Relaxed surfaces of RbHfNO (Pbca)

Miller indices refer to the conventional cell with roughly a = 6.2 Å, b = 12.4 Å, c = 17.3 Å. A slab's termination, or an adsorbate's site, needn't be the most stable one. Unless it was free, the lattice is the bulk crystal's, which may come from another functional.

A (021) slab (32 Hf, 32 N, 32 O and 32 Rb atoms), relaxed in r2SCAN+rVV10 with the first 50 atoms held:
128
Lattice="6.1299 0 0 0 36.1875 0 0 0 27.5457" pbc="T T F"
Hf 4.496 9.046 11.709
Hf 4.699 27.14 11.709
O 0.912 5.303 11.759
O 2.153 23.397 11.759
N 3.326 7.448 11.862
N 5.869 25.541 11.862
Rb 4.393 15.897 12.136
Rb 4.802 33.991 12.136
O 4.982 0.783 12.276
O 4.213 18.877 12.276
Hf 1.431 7.138 12.383
Hf 1.634 25.232 12.383
N 5.844 13.006 12.739
N 3.351 31.099 12.739
Hf 1.423 14.023 12.759
Hf 1.642 32.117 12.759
Rb 4.526 5.029 13.013
Rb 4.669 23.122 13.013
O 4.213 10.203 13.331
O 1.148 15.931 13.318
O 4.982 28.297 13.331
O 1.917 34.025 13.318
Rb 1.604 3.012 13.636
Rb 1.461 21.106 13.636
Hf 4.488 12.111 13.889
N 2.779 13.129 13.91
Hf 4.706 30.205 13.889
N 0.286 31.223 13.91
Hf 4.699 0.903 14.265
Hf 4.496 18.997 14.265
O 1.148 7.257 14.372
O 1.917 25.351 14.372
Rb 1.328 10.238 14.512
Rb 1.737 28.331 14.512
N 2.804 0.593 14.787
N 0.261 18.687 14.787
O 5.218 2.738 14.889
Hf 1.431 17.088 14.94
O 3.977 20.832 14.889
Hf 1.634 35.182 14.94
N 3.326 17.657 15.151
N 5.869 35.751 15.151
Rb 4.393 7.973 15.313
Rb 4.802 26.067 15.313
N 2.779 4.705 15.673
N 0.286 22.799 15.673
O 5.218 12.091 15.756
Rb 4.526 15.052 15.776
O 3.977 30.185 15.756
Rb 4.669 33.146 15.776
Rb 1.51 1.388 7.935
Rb 1.555 19.482 7.935
Hf 4.65 16.951 8.693
Hf 4.545 35.045 8.693
O 2.035 5.281 8.836
O 1.03 23.375 8.836
O 4.012 0.674 9.066
Rb 2.109 7.995 9.056
O 5.183 18.768 9.066
Rb 0.956 26.089 9.056
Hf 1.618 15.245 9.361
Hf 1.447 33.339 9.361
Rb 4.856 5.603 9.543
N 2.856 16.754 9.455
Rb 4.339 23.697 9.543
N 0.209 34.848 9.455
N 5.906 15.815 9.668
N 3.289 33.909 9.668
N 0.312 2.693 10.015
N 2.753 20.786 10.015
Rb 4.603 12.778 10.11
Rb 4.592 30.871 10.11
O 3.915 10.096 10.186
O 5.28 28.19 10.186
Hf 1.706 4.141 10.333
Hf 1.359 22.235 10.333
Hf 4.744 1.882 10.592
Hf 4.451 19.976 10.592
O 2.091 14.012 10.801
O 0.974 32.106 10.801
Rb 1.461 10.986 10.944
Rb 1.604 29.08 10.944
N 3.416 3.279 10.982
N 5.779 21.373 10.982
Rb 1.776 0.219 11.516
N 0.31 8.503 11.488
Rb 1.289 18.313 11.516
N 2.755 26.596 11.488
Hf 1.446 6.143 16.036
Hf 1.619 24.237 16.036
Hf 4.514 3.917 16.32
Hf 4.681 22.011 16.32
O 0.961 15.884 16.452
O 2.104 33.978 16.452
N 5.846 5.413 16.616
N 3.348 23.507 16.616
Rb 1.614 13.046 16.74
Rb 1.451 31.14 16.74
N 2.912 10.358 17.131
N 0.153 28.452 17.131
Rb 1.436 2.158 17.3
N 6.081 9.513 17.345
Rb 1.629 20.252 17.3
N 3.113 27.607 17.345
Hf 4.781 11.038 17.366
Hf 4.414 29.132 17.366
O 2.236 7.34 17.509
O 0.829 25.433 17.509
O 4.23 3.039 17.987
Hf 1.711 9.148 18.032
O 4.965 21.133 17.987
Hf 1.354 27.241 18.032
Rb 4.505 0.153 18.227
Rb 4.69 18.247 18.227
Hf 1.579 16.08 18.347
Hf 1.485 34.174 18.347
N 3.286 14.945 18.439
N 5.909 33.038 18.439
O 1.84 17.913 18.662
O 1.225 36.007 18.662
Rb 4.245 5.754 18.946
O 5.021 12.302 18.879
Rb 4.95 23.848 18.946
O 4.174 30.396 18.879
N 0.042 15.253 19.407
N 3.023 33.347 19.407
Hf 4.635 14.136 19.543
Hf 4.56 32.23 19.543

A (032) slab (48 Hf, 48 N, 48 O and 48 Rb atoms), relaxed in r2SCAN+rVV10 with the first 96 atoms held:
192
Lattice="6.1299 0 0 0 56.5779 0 0 0 29.7849" pbc="T T F"
O 4.213 55.823 12.276
O 4.982 8.723 12.379
Hf 4.699 17.566 12.425
Hf 4.706 38.785 12.355
Rb 4.393 52.844 12.437
Rb 4.526 31.796 12.506
N 3.351 40.23 12.544
N 0.261 45.398 12.547
Rb 4.669 3.543 12.582
Hf 4.706 10.678 12.743
N 0.286 11.693 12.661
Hf 4.496 45.985 12.7
Rb 4.393 24.706 12.757
O 5.218 28.848 12.784
O 5.218 19.455 12.861
N 2.804 17.311 12.975
N 3.326 44.41 13.012
O 0.912 42.266 13.126
O 0.912 32.873 13.204
Rb 1.737 37.015 13.231
Hf 1.423 51.042 13.245
Hf 1.634 15.736 13.288
N 5.844 50.028 13.327
Rb 1.461 1.6 13.405
N 5.869 16.323 13.441
N 2.779 21.491 13.444
Rb 1.604 29.925 13.481
Rb 1.737 8.877 13.551
Hf 1.423 22.936 13.632
Hf 1.431 44.154 13.563
O 1.148 52.997 13.609
O 1.917 5.897 13.711
O 4.982 37.821 14.095
Hf 4.488 20.782 14.174
O 4.213 47.299 14.197
Hf 4.496 56.142 14.243
Rb 4.669 13.794 14.324
Rb 4.802 34.842 14.255
N 5.844 22.227 14.362
N 2.804 27.396 14.365
Rb 4.526 42.119 14.401
Hf 4.699 27.983 14.518
N 2.779 50.268 14.479
Rb 4.802 6.704 14.575
O 3.977 10.846 14.602
Hf 4.488 49.254 14.561
O 3.977 1.453 14.68
N 5.869 26.408 14.831
N 0.261 55.886 14.793
O 2.153 24.264 14.945
O 2.153 14.871 15.022
Rb 1.328 19.012 15.049
N 3.351 32.026 15.145
Hf 1.642 33.04 15.063
Hf 1.431 54.312 15.106
Rb 1.604 40.175 15.224
N 0.286 3.489 15.262
Rb 1.461 11.922 15.3
N 3.326 54.899 15.259
Hf 1.634 26.152 15.381
O 1.917 34.995 15.427
Rb 1.328 47.452 15.369
Hf 1.642 4.934 15.451
O 1.148 44.473 15.529
O 4.213 19.819 15.913
Hf 4.706 2.78 15.992
O 4.982 29.297 16.016
Rb 4.393 16.84 16.073
Hf 4.699 38.14 16.062
Rb 4.526 52.37 16.143
N 3.351 4.225 16.181
N 0.261 9.393 16.184
Rb 4.669 24.117 16.219
Hf 4.496 9.981 16.337
N 0.286 32.266 16.298
Hf 4.706 31.252 16.38
Rb 4.393 45.28 16.393
O 5.218 49.421 16.421
O 5.218 40.028 16.498
N 3.326 8.406 16.649
N 2.804 37.884 16.612
O 0.912 6.262 16.763
O 0.912 53.447 16.841
Rb 1.737 1.01 16.868
Hf 1.423 15.038 16.881
Hf 1.634 36.309 16.924
N 5.844 14.024 16.963
Rb 1.461 22.173 17.042
N 5.869 36.897 17.077
N 2.779 42.065 17.08
Rb 1.604 50.498 17.118
Hf 1.431 8.15 17.2
O 1.148 16.993 17.245
Rb 1.737 29.45 17.188
O 1.917 26.471 17.348
Hf 1.423 43.51 17.269
Rb 1.559 56.014 7.923
Rb 1 6.127 8.345
O 1.081 3.418 8.45
Rb 4.784 10.922 8.869
Hf 4.651 53.553 8.91
Rb 4.373 3.786 9.088
O 5.18 55.4 9.089
O 5.304 8.28 9.207
O 0.853 12.27 9.647
Rb 1.512 38.105 9.656
Hf 1.62 51.924 9.747
N 2.861 53.432 9.698
Rb 1.672 9.338 9.831
N 2.773 0.944 9.854
Hf 1.385 2.415 10.046
N 5.911 52.527 9.996
O 1.979 41.96 10.187
Rb 2.075 44.682 10.161
Hf 4.464 0.177 10.496
N 5.802 1.597 10.742
N 2.768 6.835 10.703
Rb 4.874 13.981 10.717
Hf 4.443 35.553 10.718
Rb 4.603 49.533 10.722
Hf 4.707 7.419 10.834
Rb 4.798 42.38 10.904
O 3.946 37.395 11
O 3.918 46.882 11.074
N 5.871 5.815 11.165
O 2.09 50.832 11.301
O 2.147 3.681 11.413
N 3.412 11.451 11.442
Hf 1.646 12.439 11.385
Rb 1.594 19.978 11.518
N 0.113 35.331 11.453
Hf 1.376 33.854 11.562
N 0.262 39.493 11.638
Rb 1.299 55.194 11.582
Hf 1.632 5.579 11.746
N 3.191 34.515 11.806
Hf 1.649 40.978 11.798
Rb 1.457 47.824 11.752
O 1.954 14.399 11.872
Rb 1.045 26.721 11.959
O 1.113 23.991 12.057
O 5.031 2.065 17.729
O 4.228 11.407 17.708
Hf 4.505 41.336 17.807
Hf 4.518 20.052 17.877
N 5.825 42.858 17.938
N 2.87 14.275 18.005
N 2.89 47.867 17.958
Rb 4.714 34.48 18.144
Hf 4.768 48.553 18.134
Hf 4.51 13.282 18.167
Rb 4.76 27.235 18.234
O 3.983 31.407 18.243
N 0.348 19.796 18.312
N 6.053 47.021 18.256
Rb 4.769 55.852 18.34
O 3.988 21.882 18.366
Rb 5.027 4.772 18.459
O 2.091 35.277 18.565
O 2.211 44.878 18.594
Hf 1.434 18.254 18.733
N 3.294 18.721 18.733
Hf 1.612 53.71 18.681
N 0.289 24.13 18.752
N 3.302 52.538 18.794
O 1.931 55.555 18.822
Rb 1.443 39.669 18.94
Hf 1.692 46.727 18.957
Hf 1.618 25.549 19.095
Rb 1.47 32.474 19.095
O 5.049 49.965 19.503
Hf 4.738 23.357 19.555
O 4.22 40.64 19.562
N 3.331 24.791 19.699
N 0.175 29.844 19.791
N 0.05 52.986 19.804
Hf 4.431 30.535 19.953
Hf 4.652 51.854 19.984
N 3.144 29 20.121
Rb 4.541 37.856 20.203
Rb 4.211 43.457 20.2
O 0.842 26.871 20.478
Hf 1.562 35.66 20.456
O 1.239 37.508 20.588
Rb 1.66 21.997 20.693
N 6.056 34.459 20.742
Hf 1.366 28.724 20.813
O 5.176 22.88 21.336
O 4.186 31.955 21.323
N 3.181 35.012 21.515
Rb 4.817 25.607 21.948
Hf 4.629 33.822 21.851
